Relaxed structures from a DFT study of one K atom on free-standing monolayer 1H-MoSe2 with two neighbouring empty Se columns

They can include metastable forms and reference structures, such as a clean host or a free molecule. Learned potentials proposed many of the starting structures, and made any amorphous part.

A slab (KMo27Se50, net moment 1 μB), relaxed in r2SCAN+rVV10:
78
Lattice="14.8664 8.5831 0 -14.8664 8.5831 0 0 0 17" pbc="T T F"
Se 0.805 0.54 5.86
Se 0.815 4.107 5.923
Se -5.752 4.329 5.924
Se 4.17 4.338 5.851
Se 7.492 4.33 5.936
Se -2.413 4.35 5.863
Se 2.518 7.113 5.932
Se -4.115 7.192 5.913
Se -0.781 7.164 5.908
Se 5.863 7.2 5.919
Se 9.23 7.218 5.945
Se -10.94 7.255 5.911
Se -9.072 10.036 5.867
Se -2.419 10.041 5.916
Se 0.882 10.012 5.916
Se 4.175 10.033 5.914
Se -5.738 10.051 5.919
Se 7.517 10.062 5.923
Se 10.954 10.071 5.939
Se -4.03 12.923 5.931
Se -0.716 12.93 5.901
Se 2.472 12.937 5.91
Se 5.773 12.927 5.932
Se -2.231 15.801 5.907
Se -7.488 7.213 5.955
Mo 0.105 2.336 7.56
Mo 4.332 2.535 7.567
Mo -2.233 2.576 7.568
Mo 2.541 5.163 7.565
Mo -7.429 5.276 7.576
Mo -4.107 5.294 7.571
Mo -0.785 5.259 7.566
Mo 5.813 5.293 7.57
Mo -12.756 7.717 7.571
Mo -2.438 8.127 7.571
Mo 0.865 8.104 7.568
Mo 4.184 8.123 7.57
Mo -9.2 8.202 7.58
Mo -5.765 8.152 7.575
Mo 7.529 8.156 7.575
Mo 10.945 8.158 7.582
Mo -7.407 10.969 7.573
Mo -4.066 11.002 7.575
Mo -0.754 10.983 7.574
Mo 2.517 10.98 7.574
Mo 5.821 10.999 7.575
Mo 9.182 11.009 7.576
Mo -5.688 13.872 7.576
Mo -2.333 13.873 7.581
Mo 0.864 13.921 7.576
Mo 4.088 13.898 7.58
Mo -0.407 16.295 7.576
Se 0.816 4.11 9.201
Se -5.748 4.33 9.224
Se 7.487 4.33 9.21
Se 2.517 7.108 9.201
Se -7.483 7.212 9.198
Se -4.111 7.191 9.231
Se -0.78 7.16 9.227
Se 5.858 7.197 9.224
Se 9.223 7.216 9.21
Se -10.944 7.254 9.249
Se -2.42 10.034 9.229
Se 0.882 10.001 9.226
Se 4.176 10.026 9.231
Se -5.739 10.051 9.23
Se 7.516 10.062 9.227
Se 10.957 10.079 9.211
Se -4.037 12.919 9.224
Se 2.481 12.924 9.24
Se 5.779 12.923 9.221
Se 0.819 0.577 9.28
Se 4.163 4.338 9.282
Se -2.407 4.351 9.273
Se -9.077 10.046 9.279
Se -0.724 12.916 9.251
Se -2.229 15.8 9.258
K 0.883 15.159 11.148

A slab (KMo27Se50, net moment 1 μB), relaxed in r2SCAN+rVV10:
78
Lattice="14.8664 8.5831 0 -14.8664 8.5831 0 0 0 17" pbc="T T F"
Se 0.797 0.526 5.846
Se 4.161 4.33 5.842
Se -9.085 10.025 5.841
Se 0.811 4.083 5.935
Se -5.761 4.314 5.905
Se -2.417 4.338 5.864
Se -0.782 7.144 5.904
Se 2.514 7.093 5.929
Se -10.947 7.232 5.872
Se -7.496 7.195 5.926
Se -4.12 7.178 5.896
Se 5.858 7.186 5.907
Se 9.228 7.197 5.927
Se -5.746 10.037 5.896
Se -2.424 10.022 5.901
Se 0.877 9.994 5.903
Se 4.168 10.014 5.897
Se 7.514 10.046 5.905
Se 10.952 10.054 5.929
Se -7.381 12.899 5.917
Se -4.031 12.904 5.912
Se -0.721 12.911 5.882
Se 2.46 12.919 5.881
Se 5.764 12.905 5.905
Se -2.23 15.779 5.891
Mo 4.323 2.52 7.547
Mo -12.744 7.695 7.546
Mo -9.212 8.185 7.546
Mo -7.417 10.952 7.55
Mo 4.076 13.879 7.548
Mo 0.095 2.3 7.56
Mo -2.246 2.557 7.566
Mo 2.538 5.146 7.567
Mo -0.789 5.244 7.569
Mo -7.443 5.261 7.551
Mo -4.125 5.284 7.557
Mo 5.811 5.279 7.557
Mo -5.777 8.137 7.551
Mo -2.445 8.111 7.558
Mo 0.862 8.091 7.561
Mo 4.18 8.109 7.56
Mo 7.529 8.139 7.559
Mo 10.943 8.133 7.563
Mo -4.074 10.982 7.556
Mo -0.761 10.97 7.558
Mo 2.513 10.971 7.555
Mo 5.815 10.981 7.554
Mo 9.172 10.999 7.56
Mo -5.691 13.851 7.558
Mo -2.335 13.854 7.565
Mo 0.861 13.905 7.553
Mo -0.402 16.27 7.561
Se 0.809 4.081 9.208
Se -5.772 4.322 9.206
Se 2.516 7.098 9.197
Se -10.94 7.231 9.216
Se -7.501 7.198 9.17
Se -4.129 7.186 9.213
Se -0.783 7.156 9.22
Se 5.858 7.183 9.211
Se 9.221 7.191 9.193
Se -5.752 10.034 9.207
Se -2.426 10.023 9.214
Se 0.879 9.999 9.212
Se 4.169 10.02 9.215
Se 7.506 10.047 9.209
Se 10.936 10.052 9.197
Se -7.382 12.892 9.192
Se -4.037 12.897 9.206
Se -0.713 12.909 9.235
Se 2.465 12.924 9.222
Se 5.761 12.91 9.195
Se -2.232 15.78 9.241
Se 0.848 0.518 9.268
Se 4.168 4.318 9.271
Se -2.433 4.36 9.258
Se -9.089 10.021 9.253
K -1.302 1.923 11.159

A slab (KMo27Se50, net moment 1 μB), relaxed in r2SCAN+rVV10:
78
Lattice="14.8664 8.5831 0 -14.8664 8.5831 0 0 0 17" pbc="T T F"
Se 0.776 0.532 5.941
Se 4.181 4.361 5.921
Se -9.058 10.033 5.925
Se 0.828 4.09 6.029
Se -5.749 4.332 5.998
Se 7.501 4.336 5.993
Se -2.402 4.351 5.952
Se 2.519 7.118 6.011
Se -7.492 7.207 6.025
Se -4.109 7.189 5.988
Se -0.774 7.152 5.994
Se 5.865 7.212 5.987
Se 9.227 7.218 6.001
Se -10.966 7.265 5.998
Se -5.731 10.045 5.98
Se -2.41 10.033 5.986
Se 0.887 10.012 5.993
Se 4.177 10.039 5.989
Se 7.519 10.071 5.993
Se 10.96 10.075 6.006
Se -4.027 12.912 5.986
Se -0.706 12.926 5.961
Se 2.473 12.941 5.985
Se 5.763 12.933 6.009
Se -2.245 15.786 5.957
Mo 4.345 2.544 7.615
Mo 2.549 5.175 7.648
Mo -7.432 5.276 7.649
Mo -4.106 5.295 7.65
Mo 5.832 5.303 7.633
Mo -2.435 8.125 7.648
Mo 0.867 8.107 7.649
Mo 4.187 8.128 7.646
Mo -9.202 8.204 7.646
Mo -5.767 8.15 7.643
Mo 7.535 8.16 7.64
Mo 10.941 8.152 7.637
Mo -7.396 10.977 7.629
Mo -4.063 10.996 7.637
Mo -0.752 10.989 7.644
Mo 5.822 11.002 7.65
Mo 9.187 11.01 7.646
Mo -5.68 13.872 7.633
Mo -2.334 13.861 7.636
Mo 0.858 13.921 7.647
Mo -0.442 16.276 7.643
Mo 0.094 2.302 7.657
Mo -2.233 2.566 7.65
Mo -0.774 5.252 7.66
Mo -12.79 7.717 7.665
Mo 2.52 10.987 7.65
Mo 4.079 13.906 7.661
Se 0.835 4.094 9.294
Se -5.75 4.328 9.298
Se 7.505 4.335 9.271
Se 4.185 4.357 9.344
Se 2.521 7.122 9.283
Se -7.486 7.21 9.267
Se -4.114 7.195 9.305
Se -0.777 7.164 9.31
Se 5.87 7.205 9.293
Se 9.228 7.214 9.27
Se -10.952 7.269 9.329
Se -9.058 10.048 9.332
Se -2.417 10.04 9.299
Se 0.882 10.014 9.302
Se 4.178 10.034 9.308
Se -5.735 10.053 9.292
Se 7.522 10.063 9.297
Se 10.957 10.065 9.282
Se -4.03 12.914 9.283
Se -0.716 12.928 9.323
Se 2.463 12.936 9.318
Se 5.772 12.926 9.297
Se -2.26 15.777 9.313
Se 0.707 0.507 9.39
Se -2.412 4.347 9.354
K 3.043 1.825 11.079

A slab (KMo27Se50, net moment 1 μB), relaxed in r2SCAN+rVV10:
78
Lattice="14.8664 8.5831 0 -14.8664 8.5831 0 0 0 17" pbc="T T F"
Se 0.989 0.672 5.925
Se -2.437 4.323 6.032
Se -10.875 7.168 6.003
Se 2.456 12.915 6.038
Se -2.169 15.821 5.978
Se 0.744 4.189 6.05
Se 4.077 4.193 6.116
Se -5.763 4.306 6.059
Se 7.46 4.31 6.082
Se 2.481 7.087 6.089
Se 5.819 7.133 6.077
Se -7.484 7.191 6.077
Se -4.136 7.192 6.067
Se -0.825 7.191 6.063
Se 9.223 7.201 6.069
Se -9.208 10.031 6.114
Se 0.847 10.009 6.07
Se 4.148 9.992 6.06
Se 7.505 10.012 6.052
Se -5.784 10.059 6.079
Se -2.451 10.067 6.073
Se 10.962 10.077 6.069
Se -4.029 12.943 6.082
Se 5.786 12.87 6.053
Se -0.715 12.952 6.053
Mo -12.643 7.757 7.645
Mo -0.319 16.413 7.553
Mo 0.225 2.415 7.689
Mo -2.206 2.523 7.723
Mo 2.452 5.159 7.744
Mo 5.778 5.22 7.729
Mo -7.439 5.253 7.709
Mo -4.131 5.278 7.717
Mo -0.837 5.291 7.723
Mo 9.16 5.287 7.716
Mo -9.193 8.122 7.72
Mo -5.798 8.143 7.722
Mo 0.834 8.103 7.729
Mo 4.148 8.083 7.723
Mo 7.513 8.113 7.71
Mo -2.473 8.152 7.726
Mo 10.965 8.163 7.681
Mo -7.461 10.979 7.728
Mo -4.096 11.024 7.728
Mo -0.776 11.008 7.729
Mo 2.494 10.969 7.714
Mo 5.816 10.953 7.705
Mo 9.169 10.978 7.704
Mo 4.102 13.833 7.695
Mo -2.313 13.93 7.711
Mo 0.884 13.969 7.697
Mo 3.996 2.321 7.794
Se 1.993 1.195 9.181
Se 9.247 7.22 9.331
Se 10.954 10.059 9.339
Se -2.083 15.939 9.302
Se 0.721 4.194 9.397
Se 4.091 4.231 9.399
Se -5.768 4.297 9.359
Se -2.448 4.32 9.406
Se 7.469 4.317 9.368
Se -10.892 7.137 9.37
Se 2.483 7.104 9.375
Se 5.833 7.146 9.365
Se -7.486 7.176 9.355
Se -4.14 7.186 9.376
Se -0.828 7.188 9.388
Se -9.172 10.018 9.384
Se 0.857 10.015 9.377
Se 4.159 10.004 9.367
Se 7.507 10.019 9.358
Se -5.781 10.055 9.375
Se -2.451 10.066 9.384
Se 2.464 12.922 9.365
Se 5.779 12.87 9.35
Se -4.024 12.966 9.358
Se -0.71 12.981 9.386
K 0.932 15.705 11.075

A slab (KMo27Se50, net moment 1 μB), relaxed in r2SCAN+rVV10:
78
Lattice="14.8664 8.5831 0 -14.8664 8.5831 0 0 0 17" pbc="T T F"
Se 0.77 4.125 6.019
Se -2.427 4.167 6.015
Se 4.081 4.215 6.021
Se -5.773 4.288 6.009
Se 7.443 4.296 6.015
Se -4.127 7.138 6.011
Se -0.828 7.126 6.008
Se 2.466 7.107 6.012
Se 5.791 7.14 6.018
Se -10.903 7.171 6.014
Se -7.482 7.166 6.013
Se 9.173 7.181 6.018
Se 12.66 7.33 5.96
Se -12.688 9.81 5.992
Se -9.175 10.009 6.02
Se -5.786 10.031 6.018
Se 0.824 10.031 6.006
Se 4.117 10.027 6.012
Se 7.474 10.016 6.012
Se 10.888 10.016 5.997
Se -2.455 10.053 6.009
Se -4.045 12.945 6.021
Se 5.762 12.883 6.006
Se -0.723 13.035 6.015
Se 2.404 12.987 6.015
Mo -2.256 2.218 7.642
Mo 0.561 2.169 7.643
Mo 14.109 8.357 7.631
Mo 3.987 2.301 7.665
Mo -7.447 5.246 7.661
Mo -4.112 5.206 7.659
Mo -0.824 5.184 7.653
Mo 2.442 5.172 7.661
Mo 5.763 5.215 7.663
Mo -12.678 7.914 7.659
Mo -9.169 8.111 7.661
Mo -5.795 8.105 7.661
Mo -2.47 8.114 7.658
Mo 0.82 8.098 7.657
Mo 4.121 8.098 7.661
Mo 7.478 8.106 7.661
Mo 10.888 8.141 7.655
Mo -7.469 10.966 7.663
Mo -4.105 11.01 7.66
Mo -0.795 11.035 7.657
Mo 2.453 11.007 7.658
Mo 5.791 10.971 7.661
Mo 9.151 10.967 7.66
Mo -5.736 13.852 7.661
Mo 4.093 13.854 7.659
Mo -2.361 13.962 7.658
Mo 0.864 14.133 7.654
Se 0.763 4.122 9.288
Se -2.422 4.163 9.288
Se 4.082 4.219 9.305
Se -5.775 4.29 9.311
Se -4.124 7.139 9.306
Se -0.828 7.125 9.303
Se 2.463 7.111 9.307
Se 5.792 7.143 9.305
Se -10.904 7.17 9.304
Se -7.481 7.166 9.309
Se 9.177 7.182 9.3
Se 12.679 7.34 9.338
Se -12.704 9.808 9.328
Se -9.172 10.007 9.305
Se -5.784 10.03 9.304
Se 0.823 10.031 9.307
Se 4.115 10.029 9.307
Se 7.473 10.017 9.309
Se 10.898 10.014 9.308
Se -2.452 10.052 9.307
Se -7.42 12.88 9.309
Se -4.043 12.945 9.297
Se 5.76 12.883 9.313
Se -0.721 13.034 9.297
Se 2.402 12.987 9.297
K -0.84 1.562 11.04

A slab (KMo27Se50, net moment 1 μB), relaxed in r2SCAN+rVV10:
78
Lattice="14.8664 8.5831 0 -14.8664 8.5831 0 0 0 17" pbc="T T F"
Se 0.699 0.47 6.042
Se 5.819 7.373 6.037
Se -5.6 9.924 6.034
Se -5.719 4.3 6.117
Se -2.375 4.286 6.077
Se 4.101 4.454 6.093
Se -7.403 7.137 6.144
Se -4.039 7.118 6.11
Se -0.762 7.138 6.127
Se 2.493 7.211 6.138
Se 9.14 7.167 6.134
Se -8.987 9.914 6.097
Se -2.385 10.03 6.116
Se 10.942 10.042 6.125
Se 0.867 10.066 6.114
Se 4.144 10.126 6.114
Se 7.511 10.101 6.119
Se -4.13 12.877 6.111
Se -0.742 12.981 6.118
Se 2.47 12.987 6.082
Se 5.766 12.954 6.134
Se -2.373 15.745 6.066
Se 0.831 4.078 6.166
Se 7.297 4.215 6.203
Se -10.958 7.288 6.151
Mo 0.105 2.225 7.786
Mo -2.225 2.492 7.773
Mo 5.379 3.117 7.779
Mo -7.392 5.243 7.778
Mo -4.064 5.235 7.775
Mo -0.776 5.217 7.788
Mo 2.446 5.282 7.783
Mo 5.705 5.629 7.774
Mo -12.876 7.68 7.795
Mo -9.111 8.062 7.784
Mo -5.675 8.077 7.776
Mo -2.409 8.104 7.776
Mo 10.86 8.122 7.758
Mo 0.855 8.159 7.778
Mo 4.168 8.228 7.776
Mo 7.483 8.19 7.766
Mo -7.159 10.705 7.774
Mo -4.062 10.955 7.766
Mo -0.76 11.02 7.769
Mo 5.811 11.041 7.776
Mo 9.195 10.996 7.769
Mo 2.491 11.055 7.776
Mo -5.794 13.811 7.762
Mo -2.463 13.857 7.758
Mo 4.076 13.915 7.789
Mo 0.928 13.977 7.772
Mo -0.601 16.312 7.758
Se 7.316 4.226 9.335
Se 0.834 4.08 9.418
Se -5.717 4.293 9.43
Se -7.392 7.132 9.415
Se -4.039 7.118 9.44
Se -0.765 7.149 9.434
Se 2.494 7.223 9.421
Se 9.146 7.168 9.388
Se -10.949 7.286 9.442
Se -2.387 10.039 9.423
Se 10.94 10.03 9.408
Se 0.861 10.071 9.433
Se 4.144 10.126 9.438
Se 7.518 10.095 9.419
Se -4.126 12.882 9.41
Se 5.775 12.945 9.428
Se -0.752 12.985 9.413
Se -2.384 15.741 9.442
Se 0.612 0.435 9.54
Se -2.387 4.278 9.479
Se 4.119 4.486 9.473
Se 5.831 7.383 9.504
Se -8.949 9.914 9.47
Se -5.586 9.929 9.507
Se 2.457 12.981 9.476
K 3.046 1.783 10.966
